Relaxed point defects in MgSiAl6As8 (P-42m)

Each is one defect in a periodic cell, named by the atoms that it adds and removes. Nearby atoms may have rearranged, and its site needn't be the most stable one. Unless it was free, the lattice is the bulk crystal's, which may come from another functional.

One Si vacancy (Al72As96Mg12Si11, charge -3, atomic moments summing to 0.5 μB), relaxed in r2SCAN:
191
Lattice="11.446 0 0 0 11.446 0 0 0 33.7053" pbc="T T T"
Si 8.564 2.882 0.038
Mg 5.722 5.724 0.033
Si 2.881 8.564 0.038
Mg -0.001 0 0.116
Si 2.85 2.852 0.052
Si 8.594 8.596 0.051
As 7.198 1.531 1.374
As 4.201 4.201 1.427
As 9.915 4.248 1.374
As 1.53 7.199 1.374
As 7.245 7.246 1.427
As 4.247 9.916 1.374
As 1.541 1.542 1.459
As 9.904 9.904 1.459
Al 8.64 0.141 2.839
Al 5.707 2.845 2.84
Al 11.305 2.805 2.839
Al 2.845 5.708 2.839
Al 8.6 5.738 2.839
Al 0.14 8.641 2.84
Al 5.738 8.601 2.839
Al 2.804 11.305 2.839
As 10.277 1.169 4.21
As 4.361 1.284 4.185
As 1.283 4.362 4.184
As 7.066 4.379 4.209
As 4.378 7.067 4.208
As 10.162 7.084 4.184
As 7.084 10.162 4.184
As 1.168 10.278 4.211
Mg 8.704 2.741 5.408
Mg 2.74 8.705 5.408
Si 5.723 0 5.632
Mg 2.701 2.702 5.593
Si -0.001 5.723 5.632
Si 5.722 5.723 5.607
Mg 8.744 8.744 5.593
As 1.173 1.174 7.031
As 7.131 1.361 6.987
As 4.323 4.323 6.957
As 10.084 4.315 6.987
As 1.36 7.131 6.987
As 7.123 7.123 6.957
As 4.314 10.086 6.987
As 10.272 10.273 7.031
Al 5.732 2.848 8.348
Al 2.847 5.732 8.347
Al 8.598 5.714 8.348
Al 5.713 8.599 8.347
Al 2.81 0.046 8.388
Al 0.046 2.812 8.387
Al 11.399 8.635 8.387
Al 8.634 11.4 8.388
As 4.284 1.461 9.808
As 9.966 1.48 9.835
As 1.461 4.285 9.808
As 7.181 4.265 9.786
As 4.265 7.181 9.786
As 9.984 7.161 9.809
As 1.479 9.967 9.836
As 7.16 9.985 9.808
Al -0.001 0.001 11.141
Al 5.722 5.723 11.141
Al 5.722 0 11.164
Al 2.866 2.867 11.209
Al 8.575 2.871 11.238
Al 0 5.723 11.165
Al 2.87 8.576 11.238
Al 8.579 8.58 11.209
As 1.421 1.422 12.613
As 7.137 1.423 12.633
As 4.305 4.306 12.615
As 10.022 4.309 12.633
As 1.422 7.138 12.633
As 7.14 7.14 12.615
As 4.309 10.023 12.633
As 10.024 10.024 12.613
Al 2.859 0.003 14.006
Al 0.002 2.859 14.006
Al 5.717 2.863 14.014
Al 2.862 5.717 14.013
Al 8.583 5.729 14.014
Al 5.729 8.583 14.013
Al 11.443 8.587 14.007
Al 8.587 11.443 14.006
As 4.287 1.431 15.44
As 10.016 1.429 15.434
As 1.431 4.288 15.44
As 7.153 4.292 15.438
As 4.291 7.154 15.437
As 10.014 7.158 15.44
As 1.429 10.017 15.434
As 7.157 10.015 15.439
Al -0.001 0 16.834
Al 5.722 0 16.835
Al 2.859 2.86 16.836
Al 8.586 2.86 16.829
Al 0 5.723 16.834
Al 5.723 5.723 16.836
Al 2.859 8.586 16.829
Al 8.586 8.587 16.835
As 1.431 1.431 18.257
As 7.157 1.434 18.254
As 4.29 4.29 18.255
As 10.012 4.289 18.254
As 1.433 7.157 18.254
As 7.156 7.157 18.255
As 4.288 10.012 18.254
As 10.014 10.014 18.258
Al 2.861 0 19.661
Al 8.585 0.001 19.661
Al 5.723 2.861 19.66
Al 11.445 2.861 19.66
Al 2.861 5.723 19.66
Al 8.584 5.722 19.66
Al 0.001 8.585 19.661
Al 5.722 8.585 19.66
As 4.302 1.421 21.076
As 10.025 1.421 21.077
As 1.42 4.302 21.075
As 7.143 4.302 21.076
As 4.302 7.144 21.075
As 10.024 7.144 21.075
As 1.421 10.026 21.077
As 7.144 10.025 21.074
Al -0.001 0 22.523
Al 5.723 -0.001 22.519
Al 2.86 2.861 22.459
Al 8.583 2.862 22.46
Al 0 5.724 22.52
Al 5.722 5.723 22.522
Al 2.862 8.584 22.459
Al 8.584 8.585 22.459
As 1.457 1.458 23.898
As 7.178 1.457 23.896
As 4.265 4.265 23.897
As 9.988 4.266 23.896
As 1.457 7.18 23.897
As 7.181 7.181 23.897
As 4.265 9.989 23.896
As 9.988 9.988 23.899
Al 2.862 -0.001 25.319
Al 8.583 0.001 25.319
Al 5.722 2.86 25.319
Al 11.444 2.863 25.319
Al 2.86 5.722 25.318
Al 8.586 5.724 25.318
Al 0 8.583 25.319
Al 5.723 8.587 25.318
As 4.358 1.363 26.713
As 10.081 1.364 26.709
As 1.363 4.359 26.713
As 7.088 4.358 26.707
As 4.357 7.089 26.707
As 10.082 7.088 26.713
As 1.364 10.082 26.709
As 7.087 10.083 26.712
Si 0 0 28.104
Si 5.723 0 28.108
Si -0.001 5.723 28.108
Si 5.722 5.723 28.095
Mg 2.855 2.856 28.184
Mg 8.585 2.861 28.181
Mg 2.861 8.585 28.181
Mg 8.59 8.591 28.184
As 1.321 1.321 29.529
As 7.054 1.324 29.525
As 4.397 4.397 29.51
As 10.122 4.392 29.525
As 7.048 7.049 29.51
As 1.323 7.054 29.525
As 4.391 10.123 29.525
As 10.125 10.125 29.529
Al 8.595 0.005 30.945
Al 5.719 2.863 30.922
Al 11.441 2.851 30.945
Al 2.862 5.719 30.922
Al 8.583 5.727 30.923
Al 0.004 8.595 30.946
Al 5.726 8.583 30.922
Al 2.851 11.441 30.946
As 4.178 1.548 32.285
As 9.916 1.53 32.332
As 1.547 4.178 32.284
As 7.247 4.198 32.285
As 4.197 7.248 32.284
As 9.898 7.267 32.285
As 1.53 9.916 32.332
As 7.267 9.899 32.284
Mg 5.722 0 33.675
Mg 0 5.723 33.675

One Si vacancy (Al72As96Mg12Si11, charge -1, atomic moments summing to 0.4 μB), loosely relaxed in r2SCAN:
191
Lattice="11.446 0 0 0 11.446 0 0 0 33.7053" pbc="T T T"
Mg 0.231 0.232 0.048
Si 8.585 2.862 0.006
Mg 5.492 5.492 0.048
Si 2.862 8.585 0.005
As 7.201 7.202 1.348
As 9.968 9.969 1.348
As 7.204 1.526 1.383
As 9.965 4.198 1.383
As 1.526 7.205 1.383
As 4.198 9.966 1.383
As 1.935 1.935 1.56
As 3.789 3.789 1.56
Al 8.596 5.729 2.745
Al 5.729 8.596 2.745
Al 11.441 8.574 2.745
Al 8.574 11.441 2.745
Al 2.915 0.061 2.844
Al 5.663 2.809 2.844
Al 0.06 2.915 2.844
Al 2.808 5.664 2.844
As 10.132 1.323 4.132
As 7.038 4.402 4.132
As 4.401 7.038 4.132
As 1.322 10.132 4.131
As 10.097 7.073 4.167
As 7.072 10.098 4.167
As 4.451 1.273 4.296
As 1.272 4.451 4.296
Mg 2.862 2.862 5.521
Mg 8.585 2.862 5.491
Mg 2.861 8.585 5.491
Mg 8.584 8.585 5.545
Si 5.728 5.729 5.585
Si 11.441 11.442 5.585
Si 11.392 5.778 5.658
Si 5.777 11.393 5.659
As 1.357 1.358 6.975
As 7.123 1.358 7.001
As 4.366 4.367 6.975
As 10.046 4.366 7.001
As 1.358 7.124 7.001
As 7.083 7.084 6.989
As 4.365 10.046 7.001
As 10.086 10.087 6.989
Al 8.605 0.003 8.404
Al 5.729 2.862 8.374
Al 11.44 2.862 8.375
Al 2.861 5.729 8.375
Al 8.564 5.722 8.404
Al 0.002 8.606 8.404
Al 5.721 8.564 8.404
Al 2.862 11.441 8.374
As 4.265 1.458 9.785
As 9.999 1.464 9.813
As 1.458 4.266 9.785
As 7.17 4.26 9.812
As 4.259 7.171 9.813
As 9.983 7.186 9.8
As 1.464 9.999 9.812
As 7.186 9.984 9.8
Al 0.007 0.007 11.189
Al 5.723 0.001 11.169
Al 2.861 2.862 11.227
Al 8.584 2.862 11.244
Al 0 5.724 11.169
Al 5.716 5.717 11.189
Al 2.862 8.585 11.244
Al 8.585 8.585 11.245
As 1.428 1.429 12.625
As 7.142 1.419 12.62
As 4.295 4.295 12.625
As 10.027 4.305 12.62
As 1.418 7.143 12.62
As 7.143 7.143 12.624
As 4.305 10.028 12.62
As 10.026 10.027 12.624
Al 2.865 0.002 14.033
Al 8.583 0 14.033
Al 0.002 2.866 14.033
Al 5.721 2.859 14.033
Al 2.858 5.722 14.033
Al 8.586 5.724 14.033
Al -0.001 8.584 14.033
Al 5.723 8.586 14.033
As 4.292 1.431 15.447
As 10.013 1.434 15.44
As 1.431 4.293 15.447
As 7.156 4.289 15.441
As 4.289 7.156 15.441
As 10.013 7.157 15.444
As 1.434 10.014 15.44
As 7.156 10.013 15.444
Al 0 0.001 16.852
Al 2.862 2.862 16.857
Al 8.585 2.862 16.855
Al 5.723 5.723 16.852
Al 11.444 5.725 16.858
Al 2.861 8.585 16.855
Al 8.585 8.585 16.857
Al 5.725 11.445 16.858
As 1.431 1.432 18.262
As 7.157 1.433 18.264
As 4.292 4.292 18.262
As 10.012 4.291 18.265
As 1.433 7.157 18.264
As 7.154 7.155 18.263
As 4.29 10.013 18.265
As 10.015 10.015 18.263
Al 2.86 0 19.678
Al 8.586 0.001 19.679
Al -0.001 2.86 19.678
Al 5.724 2.864 19.678
Al 2.863 5.724 19.678
Al 8.583 5.723 19.679
Al 0.001 8.587 19.679
Al 5.722 8.583 19.679
As 4.299 1.424 21.08
As 10.027 1.421 21.086
As 1.424 4.3 21.08
As 7.142 4.303 21.087
As 4.303 7.143 21.087
As 10.028 7.142 21.081
As 1.42 10.027 21.087
As 7.141 10.028 21.081
Al 0.003 0.003 22.538
Al 5.719 0.004 22.528
Al 2.862 2.862 22.474
Al 8.585 2.862 22.472
Al 0.004 5.72 22.528
Al 5.72 5.72 22.537
Al 2.862 8.585 22.471
Al 8.585 8.585 22.462
As 1.461 1.461 23.913
As 7.174 1.46 23.9
As 4.262 4.263 23.912
As 9.995 4.264 23.9
As 1.46 7.174 23.9
As 7.182 7.183 23.896
As 4.264 9.995 23.9
As 9.987 9.987 23.896
Al 2.866 0.003 25.333
Al 8.58 0.001 25.309
Al 0.003 2.866 25.333
Al 5.72 2.858 25.333
Al 2.857 5.721 25.333
Al 8.589 5.723 25.309
Al 0.001 8.581 25.309
Al 5.723 8.59 25.309
As 4.362 1.362 26.739
As 10.068 1.362 26.703
As 1.362 4.362 26.739
As 7.101 4.362 26.703
As 4.361 7.102 26.703
As 10.075 7.095 26.702
As 1.362 10.068 26.703
As 7.095 10.075 26.702
Si 5.742 5.742 28.072
Si 11.427 5.742 28.104
Si 5.742 11.428 28.104
Si 11.427 11.428 28.072
Mg 2.862 2.862 28.219
Mg 8.585 2.862 28.177
Mg 2.862 8.585 28.177
Mg 8.584 8.585 28.174
As 1.289 1.289 29.488
As 7.064 1.315 29.532
As 4.434 4.435 29.488
As 10.105 4.409 29.532
As 1.315 7.065 29.532
As 7.056 7.057 29.528
As 4.409 10.106 29.532
As 10.113 10.113 29.528
Al 8.608 0.001 30.943
Al 2.905 0.063 30.891
Al 5.661 2.818 30.891
Al 0.062 2.906 30.891
Al 2.818 5.661 30.891
Al 8.561 5.723 30.943
Al 0.001 8.609 30.943
Al 5.722 8.561 30.943
As 3.908 1.815 32.239
As 1.815 3.909 32.24
As 9.965 1.555 32.315
As 7.204 4.169 32.315
As 4.169 7.205 32.315
As 9.95 7.22 32.32
As 7.22 9.95 32.321
As 1.554 9.966 32.315
Mg 5.55 0.174 33.558
Mg 0.173 5.55 33.558
Si 8.585 8.585 33.681

One interstitial As atom (Al72As97Mg12Si12, charge +1), relaxed in r2SCAN:
193
Lattice="11.446 0 0 0 11.446 0 0 0 33.7053" pbc="T T T"
As 9.937 9.902 1.349
As 1.531 1.528 1.39
As 7.231 1.537 1.36
As 4.187 4.199 1.397
As 9.91 4.19 1.396
As 1.528 7.225 1.396
As 7.252 7.246 1.389
As 4.178 9.907 1.393
Al 8.594 0.001 2.684
Al 0.007 2.86 2.771
Al 5.716 2.864 2.766
Al 2.858 5.708 2.806
Al 8.577 5.717 2.776
Al 5.71 8.571 2.762
Al 11.441 8.566 2.752
Al 2.853 11.441 2.773
As 10.076 1.33 4.112
As 7.104 10.111 4.08
As 4.415 1.305 4.166
As 1.337 4.352 4.217
As 7.023 4.407 4.165
As 10.139 7.025 4.155
As 4.379 7.069 4.195
As 1.293 10.119 4.153
Si 5.843 0.009 5.511
Mg 8.601 2.895 5.501
Mg 2.803 8.603 5.54
Mg 8.568 8.551 5.481
Si 11.324 11.391 5.528
Mg 2.918 2.825 5.579
Si 0 5.712 5.607
Si 5.71 5.729 5.606
As 1.143 1.401 6.894
As 4.538 10.017 6.862
As 7.133 1.375 6.962
As 4.378 4.366 7.022
As 10.038 4.411 6.986
As 1.351 7.08 6.993
As 7.101 7.073 6.974
As 10.007 10.067 6.971
Al 11.313 8.501 8.328
Al 8.564 0.005 8.412
Al 3.853 0.189 8.42
Al 11.332 2.908 8.415
Al 5.92 3.009 8.367
Al 2.851 5.729 8.408
Al 8.6 5.776 8.413
Al 5.796 8.545 8.412
As 1.677 0.513 9.125
As 9.897 1.478 9.845
As 1.448 4.253 9.791
As 4.25 7.215 9.792
As 7.206 9.974 9.834
As 7.252 4.377 9.852
As 9.968 7.172 9.853
As 4.71 1.716 10.01
As 1.079 9.779 9.993
Al 2.843 2.834 11.234
Al 0.012 5.718 11.208
Al 5.693 5.751 11.215
Al 11.262 0.005 11.32
Al 8.561 2.902 11.31
Al 2.869 8.601 11.268
Al 8.577 8.574 11.311
Al 5.882 11.442 11.319
As 1.4 1.401 12.633
As 4.266 4.309 12.631
As 1.414 7.165 12.641
As 4.3 10.066 12.622
As 10.04 4.316 12.66
As 7.116 7.148 12.661
As 7.202 1.454 12.755
As 9.925 10.017 12.761
Al 2.847 0.011 14.068
Al 0.006 2.866 14.073
Al 5.695 2.889 14.078
Al 2.856 5.74 14.064
Al 8.577 5.729 14.068
Al 5.703 8.6 14.066
Al 11.432 8.585 14.085
Al 8.567 0.013 14.186
As 4.271 1.445 15.468
As 10.036 1.451 15.507
As 1.43 4.305 15.463
As 7.148 4.302 15.469
As 4.279 7.17 15.466
As 10 7.155 15.476
As 1.431 10.016 15.466
As 7.108 10.016 15.509
Al 0.013 0.004 16.899
Al 5.688 0.011 16.903
Al 2.851 2.875 16.885
Al 8.578 2.876 16.892
Al 5.718 5.736 16.879
Al 11.435 5.725 16.883
Al 2.852 8.59 16.888
Al 8.571 8.586 16.891
As 1.436 1.441 18.293
As 7.145 1.44 18.28
As 4.287 4.3 18.277
As 10.007 4.3 18.29
As 1.423 7.157 18.279
As 7.146 7.158 18.288
As 4.269 10.018 18.297
As 10.009 10.019 18.278
Al 2.852 0.007 19.707
Al 8.577 0.005 19.688
Al 5.717 2.871 19.692
Al 11.439 2.867 19.695
Al 2.856 5.728 19.69
Al 8.577 5.73 19.698
Al 5.715 8.59 19.695
Al 11.438 8.588 19.691
As 4.3 1.428 21.094
As 10.018 1.423 21.09
As 1.415 4.308 21.091
As 7.136 4.308 21.094
As 4.295 7.147 21.092
As 10.021 7.148 21.094
As 1.407 10.03 21.096
As 7.137 10.032 21.09
Al 5.719 0.006 22.533
Al 11.435 0.003 22.534
Al 2.855 2.866 22.468
Al 8.578 2.865 22.467
Al 5.716 5.728 22.533
Al 11.441 5.727 22.532
Al 2.854 8.589 22.467
Al 8.578 8.59 22.466
As 1.452 1.461 23.9
As 7.177 1.463 23.903
As 4.257 4.269 23.901
As 9.98 4.268 23.9
As 1.452 7.185 23.901
As 7.175 7.187 23.9
As 4.259 9.991 23.899
As 9.979 9.99 23.903
Al 2.855 0.003 25.305
Al 8.578 0.003 25.307
Al 5.715 2.865 25.305
Al 11.439 2.864 25.305
Al 2.854 5.726 25.306
Al 8.576 5.726 25.305
Al 5.715 8.587 25.305
Al 11.439 8.587 25.306
As 4.351 1.368 26.704
As 10.075 1.368 26.704
As 1.36 4.358 26.702
As 7.081 4.359 26.702
As 4.349 7.092 26.703
As 10.074 7.09 26.703
As 1.359 10.083 26.703
As 7.081 10.083 26.702
Si 5.717 0.002 28.067
Si 11.439 0.001 28.068
Si 5.715 5.725 28.065
Si 11.441 5.724 28.065
Mg 2.854 2.861 28.155
Mg 8.576 2.862 28.151
Mg 2.853 8.588 28.153
Mg 8.578 8.587 28.15
As 1.315 1.318 29.51
As 7.038 1.322 29.508
As 4.396 4.402 29.506
As 10.12 4.401 29.502
As 1.316 7.044 29.506
As 7.036 7.047 29.502
As 4.397 10.126 29.507
As 10.118 10.125 29.509
Al 8.577 0 30.887
Al 5.718 2.863 30.885
Al 11.441 2.863 30.883
Al 2.855 5.722 30.886
Al 8.578 5.723 30.875
Al 5.715 8.582 30.884
Al 11.44 8.582 30.884
Al 2.857 11.443 30.887
As 4.186 1.533 32.275
As 9.913 1.531 32.274
As 1.52 4.195 32.278
As 7.247 4.201 32.27
As 4.193 7.245 32.278
As 9.911 7.243 32.268
As 1.529 9.906 32.275
As 7.241 9.915 32.276
Mg 0.012 0.005 33.658
Si 2.858 2.867 33.68
Si 8.579 2.867 33.669
Mg 5.721 5.719 33.68
Mg 11.433 5.717 33.678
Si 2.853 8.567 33.682
Si 8.579 8.576 33.664
Mg 5.701 11.437 33.67

One interstitial As atom (Al72As97Mg12Si12, charge +3), relaxed in r2SCAN:
193
Lattice="11.446 0 0 0 11.446 0 0 0 33.7053" pbc="T T T"
As 9.835 4.243 1.309
As 4.241 9.837 1.311
As 1.52 1.522 1.359
As 7.224 1.536 1.407
As 4.191 4.192 1.357
As 1.536 7.224 1.406
As 7.246 7.247 1.415
As 9.885 9.885 1.414
Al 11.281 2.878 2.641
Al 2.876 11.283 2.644
Al 5.713 2.925 2.756
Al 2.925 5.714 2.756
Al 8.549 5.709 2.791
Al 11.427 8.541 2.755
Al 5.707 8.551 2.791
Al 8.542 11.427 2.754
As 4.36 1.275 4.144
As 1.275 4.36 4.144
As 10.079 1.308 4.187
As 7.029 4.397 4.209
As 4.396 7.03 4.209
As 10.167 6.967 4.162
As 1.306 10.08 4.188
As 6.967 10.169 4.162
As 1.683 1.689 4.293
Mg 8.595 8.597 5.471
Mg 8.557 2.867 5.574
Mg 2.865 8.558 5.574
Si 11.407 5.697 5.722
Si 5.791 5.792 5.657
Si 5.695 11.409 5.722
Si 11.357 11.358 5.657
Mg 3.129 3.125 5.828
As 1.337 1.34 6.99
As 7.071 1.365 7.016
As 10.037 4.349 7.041
As 1.363 7.072 7.017
As 7.153 7.155 7.003
As 4.347 10.037 7.041
As 10.032 10.033 7.034
As 4.533 4.535 7.196
Al 11.442 8.569 8.449
Al 8.568 11.444 8.449
Al 5.791 2.858 8.509
Al 11.428 2.924 8.46
Al 2.857 5.792 8.509
Al 8.583 5.762 8.462
Al 5.761 8.584 8.462
Al 2.924 11.43 8.459
As 4.275 1.478 9.837
As 10.007 1.454 9.807
As 1.476 4.276 9.837
As 1.453 10.009 9.806
As 7.222 4.286 9.866
As 4.285 7.224 9.866
As 9.997 7.191 9.851
As 7.19 9.999 9.851
Al 0.004 0.005 11.235
Al 5.733 0.008 11.247
Al 0.007 5.735 11.247
Al 2.866 2.868 11.305
Al 8.623 2.875 11.301
Al 5.731 5.733 11.251
Al 2.873 8.625 11.3
Al 8.591 8.593 11.307
As 1.424 1.426 12.646
As 7.164 1.436 12.639
As 4.306 4.308 12.65
As 1.434 7.167 12.64
As 10.032 10.035 12.649
As 10.048 4.308 12.661
As 7.152 7.154 12.659
As 4.306 10.05 12.661
Al 2.864 0.014 14.084
Al 8.591 0.008 14.075
Al 0.012 2.866 14.084
Al 5.734 2.869 14.071
Al 2.867 5.736 14.071
Al 8.591 5.727 14.077
Al 0.006 8.593 14.074
Al 5.725 8.593 14.077
As 4.298 1.445 15.46
As 10.017 1.439 15.462
As 1.442 4.3 15.46
As 7.161 4.295 15.46
As 4.292 7.164 15.46
As 10.018 7.163 15.458
As 1.437 10.019 15.461
As 7.161 10.021 15.458
Al 0.001 0.003 16.877
Al 5.725 0.004 16.875
Al 2.868 2.87 16.879
Al 8.586 2.865 16.88
Al 0.001 5.727 16.875
Al 5.725 5.727 16.874
Al 2.862 8.589 16.88
Al 8.587 8.589 16.876
As 1.434 1.437 18.264
As 7.155 1.435 18.269
As 4.294 4.297 18.27
As 10.016 4.294 18.268
As 1.432 7.157 18.268
As 7.155 7.159 18.266
As 4.292 10.018 18.267
As 10.014 10.017 18.268
Al 2.859 0.002 19.676
Al 8.582 0 19.677
Al 5.721 2.862 19.677
Al 11.445 2.862 19.677
Al 2.86 5.724 19.678
Al 8.582 5.724 19.676
Al 5.721 8.585 19.677
Al 11.444 8.585 19.677
As 4.3 1.42 21.076
As 10.024 1.419 21.076
As 1.416 4.304 21.076
As 7.139 4.305 21.075
As 4.301 7.142 21.076
As 10.024 7.142 21.076
As 1.416 10.028 21.075
As 7.139 10.027 21.076
Al 2.855 2.859 22.444
Al 8.578 2.859 22.443
Al 2.855 8.582 22.442
Al 8.579 8.582 22.444
Al 5.718 5.72 22.512
Al 11.441 5.72 22.511
Al 5.717 11.444 22.511
Al 11.441 11.444 22.512
As 1.454 1.456 23.886
As 7.177 1.456 23.884
As 4.257 4.259 23.885
As 9.98 4.259 23.883
As 1.454 7.18 23.884
As 7.177 7.18 23.884
As 4.257 9.982 23.882
As 9.98 9.983 23.885
Al 5.715 2.855 25.278
Al 11.436 2.855 25.278
Al 2.852 5.717 25.278
Al 8.577 5.717 25.277
Al 5.714 8.579 25.278
Al 11.438 8.578 25.279
Al 2.853 11.437 25.278
Al 8.576 11.44 25.279
As 4.348 1.357 26.685
As 10.07 1.36 26.689
As 1.355 4.349 26.686
As 7.083 4.349 26.684
As 4.346 7.084 26.685
As 10.07 7.082 26.687
As 1.358 10.071 26.689
As 7.08 10.072 26.687
Si 5.712 5.713 28.028
Si 11.433 5.713 28.035
Si 5.71 11.434 28.035
Si 11.434 11.436 28.035
Mg 2.836 2.838 28.116
Mg 8.57 2.851 28.126
Mg 2.849 8.572 28.126
Mg 8.572 8.574 28.122
As 1.301 1.303 29.506
As 7.03 1.304 29.496
As 4.382 4.385 29.466
As 10.112 4.394 29.495
As 1.303 7.031 29.496
As 7.029 7.031 29.488
As 4.393 10.113 29.495
As 10.115 10.117 29.489
Al 5.698 2.855 30.832
Al 2.853 5.701 30.833
Al 11.422 2.848 30.857
Al 8.571 5.716 30.852
Al 5.716 8.573 30.854
Al 11.426 8.576 30.855
Al 2.846 11.423 30.857
Al 8.575 11.427 30.855
As 7.212 4.19 32.239
As 4.19 7.214 32.241
As 4.185 1.509 32.257
As 9.895 1.516 32.28
As 1.508 4.186 32.257
As 9.901 7.245 32.266
As 1.514 9.897 32.28
As 7.244 9.903 32.268
Mg 5.737 0.008 33.633
Si 2.871 2.871 33.62
Si 8.525 2.855 33.625
Mg 0.007 5.739 33.632
Si 2.854 8.528 33.626
Mg 11.383 11.384 33.646
Mg 5.736 5.736 33.651
Si 8.565 8.566 33.663

One interstitial As atom (Al72As97Mg12Si12, charge -1), loosely relaxed in r2SCAN:
193
Lattice="11.446 0 0 0 11.446 0 0 0 33.7053" pbc="T T T"
Mg 0.031 0.046 0.031
Si 8.615 8.609 0.026
As 1.614 1.607 1.337
As 9.927 4.361 1.295
As 4.258 9.948 1.316
As 7.326 1.564 1.424
As 4.264 4.229 1.404
As 1.583 7.286 1.39
As 7.271 7.28 1.434
As 9.953 9.947 1.425
Al 0.113 3.099 2.589
Al 2.962 0.048 2.708
Al 5.796 2.9 2.817
Al 2.929 5.771 2.791
Al 8.606 5.754 2.847
Al 0.054 8.623 2.793
Al 5.698 8.614 2.784
Al 8.673 0.043 2.873
As 10.311 1.562 3.895
As 1.467 10.166 4.082
As 6.999 10.156 4.144
As 4.428 1.361 4.156
As 1.375 4.474 4.158
As 4.444 7.047 4.2
As 10.171 7.098 4.197
As 7.13 4.365 4.262
Si 0.237 0.263 5.339
Mg 2.893 2.9 5.502
Mg 2.872 8.583 5.549
Mg 8.569 8.622 5.495
Si 5.698 0.015 5.633
Mg 8.678 2.662 5.593
Si 0.011 5.733 5.629
Si 5.734 5.689 5.666
As 9.656 11.073 6.051
As 1.472 1.417 6.996
As 10.089 4.338 6.981
As 4.327 4.35 7.015
As 1.386 7.074 7.017
As 7.095 7.089 6.981
As 4.36 10.065 7.006
As 6.992 1.365 7.076
As 9.565 9.357 7.755
Al 0.002 2.836 8.381
Al 5.638 2.852 8.448
Al 2.853 5.699 8.431
Al 8.591 5.711 8.402
Al 5.734 8.581 8.431
Al 2.879 11.427 8.407
Al 8.489 11.39 8.503
Al 0.077 8.386 8.617
As 9.981 1.428 9.799
As 1.436 4.236 9.84
As 7.161 4.245 9.811
As 4.257 7.164 9.83
As 1.48 9.976 9.846
As 4.217 1.435 9.88
As 9.976 7.024 9.978
As 7.034 10.003 9.968
Al 8.562 2.823 11.244
Al 5.713 5.701 11.202
Al 11.423 11.423 11.193
Al 2.822 2.841 11.289
Al 11.434 5.611 11.301
Al 2.859 8.558 11.288
Al 8.544 8.564 11.271
Al 5.616 11.427 11.31
As 10.007 10.005 12.641
As 1.385 1.395 12.668
As 7.116 1.41 12.663
As 9.986 4.216 12.703
As 4.284 4.285 12.652
As 1.411 7.11 12.666
As 7.117 7.117 12.669
As 4.233 9.991 12.733
Al 11.429 8.566 14.05
Al 8.568 11.428 14.05
Al 11.421 2.811 14.094
Al 5.707 2.855 14.063
Al 2.858 5.705 14.068
Al 8.561 5.695 14.062
Al 5.704 8.556 14.077
Al 2.808 11.43 14.097
As 4.271 1.422 15.473
As 9.988 1.394 15.497
As 1.42 4.269 15.471
As 7.136 4.276 15.486
As 4.276 7.133 15.493
As 9.997 7.137 15.462
As 1.392 9.992 15.496
As 7.145 9.996 15.469
Al 8.57 2.848 16.881
Al 2.852 2.852 16.881
Al 5.713 5.709 16.889
Al 11.438 5.713 16.867
Al 2.845 8.572 16.881
Al 8.577 8.571 16.871
Al 5.714 11.437 16.867
Al 11.421 11.423 16.9
As 1.422 1.421 18.287
As 7.142 1.421 18.288
As 4.28 4.279 18.294
As 10.007 4.283 18.281
As 1.42 7.142 18.288
As 7.15 7.148 18.286
As 4.283 10.006 18.28
As 9.995 9.994 18.302
Al 5.72 2.856 19.692
Al 11.444 2.86 19.687
Al 2.858 5.72 19.691
Al 8.584 5.72 19.687
Al 5.721 8.584 19.686
Al 11.443 8.576 19.695
Al 2.861 11.443 19.687
Al 8.575 11.441 19.694
As 4.303 1.417 21.098
As 10.026 1.417 21.094
As 1.419 4.301 21.097
As 7.143 4.301 21.094
As 4.303 7.143 21.094
As 10.025 7.137 21.1
As 1.42 10.024 21.094
As 7.139 10.024 21.1
Al 0.006 0.004 22.532
Al 5.727 0.003 22.536
Al 2.868 2.865 22.468
Al 8.59 2.865 22.466
Al 0.006 5.725 22.535
Al 5.728 5.726 22.531
Al 2.867 8.588 22.467
Al 8.59 8.588 22.469
As 1.468 1.464 23.904
As 7.19 1.463 23.904
As 4.273 4.268 23.906
As 9.994 4.269 23.902
As 1.467 7.186 23.904
As 7.189 7.184 23.903
As 4.27 9.991 23.904
As 9.996 9.992 23.905
Al 2.876 0.009 25.311
Al 8.599 0.01 25.312
Al 0.015 2.875 25.307
Al 5.739 2.872 25.313
Al 2.875 5.734 25.312
Al 8.6 5.733 25.31
Al 0.014 8.594 25.313
Al 5.735 8.595 25.308
As 4.376 1.375 26.706
As 10.099 1.383 26.7
As 1.379 4.371 26.706
As 7.11 4.368 26.706
As 4.373 7.103 26.704
As 10.094 7.1 26.708
As 1.382 10.093 26.706
As 7.104 10.088 26.703
Si 0.024 0.025 28.072
Si 5.748 0.014 28.078
Si 0.019 5.741 28.081
Si 5.747 5.742 28.071
Mg 2.882 2.878 28.156
Mg 8.618 2.883 28.164
Mg 2.887 8.606 28.164
Mg 8.605 8.602 28.164
As 1.349 1.342 29.51
As 7.084 1.333 29.502
As 4.427 4.418 29.493
As 10.153 4.421 29.524
As 1.339 7.073 29.509
As 7.068 7.062 29.51
As 4.429 10.141 29.517
As 10.144 10.156 29.497
Al 2.892 0.025 30.905
Al 8.623 0.024 30.911
Al 0.04 2.883 30.91
Al 5.766 2.887 30.873
Al 8.611 5.749 30.908
Al 2.898 5.752 30.878
Al 0.019 8.631 30.888
Al 5.759 8.61 30.907
As 4.263 1.551 32.255
As 9.953 1.56 32.294
As 1.589 4.223 32.265
As 7.27 4.22 32.273
As 4.222 7.275 32.269
As 9.934 7.311 32.263
As 7.296 9.937 32.289
As 1.539 9.958 32.281
Mg 0.072 5.816 33.62
Mg 5.812 0.059 33.692
Si 2.96 2.906 33.659
Si 8.62 2.91 33.696
Mg 5.766 5.767 33.7
Si 2.889 8.621 33.668
